Relaxed structures from a DFT study of CH3NCH2 adsorbed on Al-terminated Al3Ti(110)

They can include metastable forms and reference structures, such as a clean host or a free molecule. Learned potentials proposed many of the starting structures, and made any amorphous part.

A slab (Al66C2H5NTi18), relaxed in rev-vdW-DF2 with the first 48 atoms held:
92
Lattice="10.842 0 0 -2.7105 12.9145 0 0 0 25" pbc="T T F"
Al 1.355 2.152 6
Al 4.066 2.152 6
Al 6.776 2.152 6
Al 9.487 2.152 6
Al -1.355 6.457 6
Al 1.355 6.457 6
Al 4.066 6.457 6
Al 6.776 6.457 6
Al -1.355 10.762 6
Al 1.355 10.762 6
Al 4.066 10.762 6
Al 6.776 10.762 6
Al 0 0 7.355
Ti 2.711 0 7.355
Al 5.421 0 7.355
Ti 8.132 0 7.355
Ti 0 4.305 7.355
Al 2.71 4.305 7.355
Ti 5.421 4.305 7.355
Al 8.132 4.305 7.355
Al 0 8.61 7.355
Ti 2.711 8.61 7.355
Al 5.421 8.61 7.355
Ti 8.131 8.61 7.355
Al 1.355 2.152 8.71
Al 4.066 2.152 8.71
Al 6.776 2.152 8.71
Al 9.487 2.152 8.71
Al -1.355 6.457 8.71
Al 1.355 6.457 8.71
Al 4.066 6.457 8.71
Al 6.776 6.457 8.71
Al -1.355 10.762 8.71
Al 1.355 10.762 8.71
Al 4.066 10.762 8.71
Al 6.776 10.762 8.71
Ti 0 0 10.066
Al 2.711 0 10.066
Ti 5.421 0 10.066
Al 8.132 0 10.066
Al 0 4.305 10.066
Ti 2.71 4.305 10.066
Al 5.421 4.305 10.066
Ti 8.132 4.305 10.066
Ti 0 8.61 10.066
Al 2.711 8.61 10.066
Ti 5.421 8.61 10.066
Al 8.131 8.61 10.066
Al 1.342 2.139 11.409
Al 4.064 2.149 11.404
Al 9.481 2.145 11.417
Al 6.774 2.152 11.393
Al -1.346 6.444 11.402
Al 1.364 6.451 11.405
Al 4.071 6.461 11.402
Al 6.78 6.454 11.402
Al -1.359 10.765 11.382
Al 1.359 10.761 11.388
Al 4.072 10.788 11.439
Al 6.764 10.783 11.499
Ti 8.184 8.574 12.749
Ti 2.692 0.002 12.764
Ti 0.003 4.294 12.78
Ti 5.417 4.322 12.781
Ti 2.72 8.608 12.778
Al 5.367 0.034 12.869
Al 8.137 4.318 12.942
Al 0.033 8.58 12.939
Al 5.448 8.649 12.916
Al 2.707 4.318 12.965
Ti 5.366 12.884 12.983
Al 8.116 12.869 12.966
Al 6.739 2.215 14.026
Al -1.258 10.73 14.018
Al 1.337 10.77 14.028
Al 1.344 2.16 14.06
Al 4.045 2.175 14.057
Al 9.484 2.155 14.072
Al -1.332 6.449 14.058
Al 1.371 6.459 14.064
Al 4.077 6.47 14.055
Al 6.797 6.479 14.057
Al 3.951 10.672 14.104
Al 7.016 10.515 14.211
N 4.882 11.957 15.147
H 5.862 0.115 15.799
C 6.099 11.363 15.754
H 6.743 12.165 16.171
C 4.125 12.681 16.18
H 7.412 0.643 16.531
H 5.837 10.686 16.593
H 3.94 12.025 17.052

A slab (Al66C2H5NTi18), relaxed in rev-vdW-DF2 with the first 48 atoms held:
92
Lattice="10.842 0 0 -2.7105 12.9145 0 0 0 25" pbc="T T F"
Al 1.355 2.152 6
Al 4.066 2.152 6
Al 6.776 2.152 6
Al 9.487 2.152 6
Al -1.355 6.457 6
Al 1.355 6.457 6
Al 4.066 6.457 6
Al 6.776 6.457 6
Al -1.355 10.762 6
Al 1.355 10.762 6
Al 4.066 10.762 6
Al 6.776 10.762 6
Al 0 0 7.355
Ti 2.711 0 7.355
Al 5.421 0 7.355
Ti 8.132 0 7.355
Ti 0 4.305 7.355
Al 2.71 4.305 7.355
Ti 5.421 4.305 7.355
Al 8.132 4.305 7.355
Al 0 8.61 7.355
Ti 2.711 8.61 7.355
Al 5.421 8.61 7.355
Ti 8.131 8.61 7.355
Al 1.355 2.152 8.71
Al 4.066 2.152 8.71
Al 6.776 2.152 8.71
Al 9.487 2.152 8.71
Al -1.355 6.457 8.71
Al 1.355 6.457 8.71
Al 4.066 6.457 8.71
Al 6.776 6.457 8.71
Al -1.355 10.762 8.71
Al 1.355 10.762 8.71
Al 4.066 10.762 8.71
Al 6.776 10.762 8.71
Ti 0 0 10.066
Al 2.711 0 10.066
Ti 5.421 0 10.066
Al 8.132 0 10.066
Al 0 4.305 10.066
Ti 2.71 4.305 10.066
Al 5.421 4.305 10.066
Ti 8.132 4.305 10.066
Ti 0 8.61 10.066
Al 2.711 8.61 10.066
Ti 5.421 8.61 10.066
Al 8.131 8.61 10.066
Al 6.772 2.144 11.415
Al 9.492 2.146 11.416
Al 1.353 2.152 11.397
Al 4.068 2.15 11.398
Al 1.36 6.455 11.401
Al 4.068 6.453 11.403
Al 6.777 6.453 11.404
Al 9.482 6.453 11.401
Al 4.058 10.764 11.416
Al 6.786 10.765 11.416
Al -1.34 10.775 11.451
Al 1.34 10.773 11.45
Ti 8.133 0.001 12.78
Ti -0.003 4.335 12.785
Ti 5.429 4.316 12.773
Al 0 8.561 12.831
Ti 2.728 8.582 12.76
Ti 8.116 8.582 12.757
Ti 2.712 0.02 12.896
Al 2.716 4.335 12.936
Al 5.427 0 12.969
Al 8.132 4.309 12.972
Al 5.423 8.6 12.955
Al 8.129 12.911 12.972
Al 1.333 2.218 14.028
Al 4.093 2.216 14.029
Al 6.782 2.162 14.069
Al 9.488 2.164 14.07
Al 1.365 6.476 14.069
Al 4.076 6.462 14.059
Al 6.777 6.459 14.057
Al 9.476 6.472 14.064
Al -1.438 10.619 14.101
Al 1.438 10.62 14.099
Al 4.087 10.754 14.072
Al 6.756 10.752 14.072
C 0.006 12.375 15.24
N 0 10.879 15.371
H -0.879 12.795 15.757
H 0.894 12.788 15.757
H -0.009 9.23 16.698
C -0.002 10.331 16.738
H -0.895 10.671 17.29
H 0.896 10.662 17.288
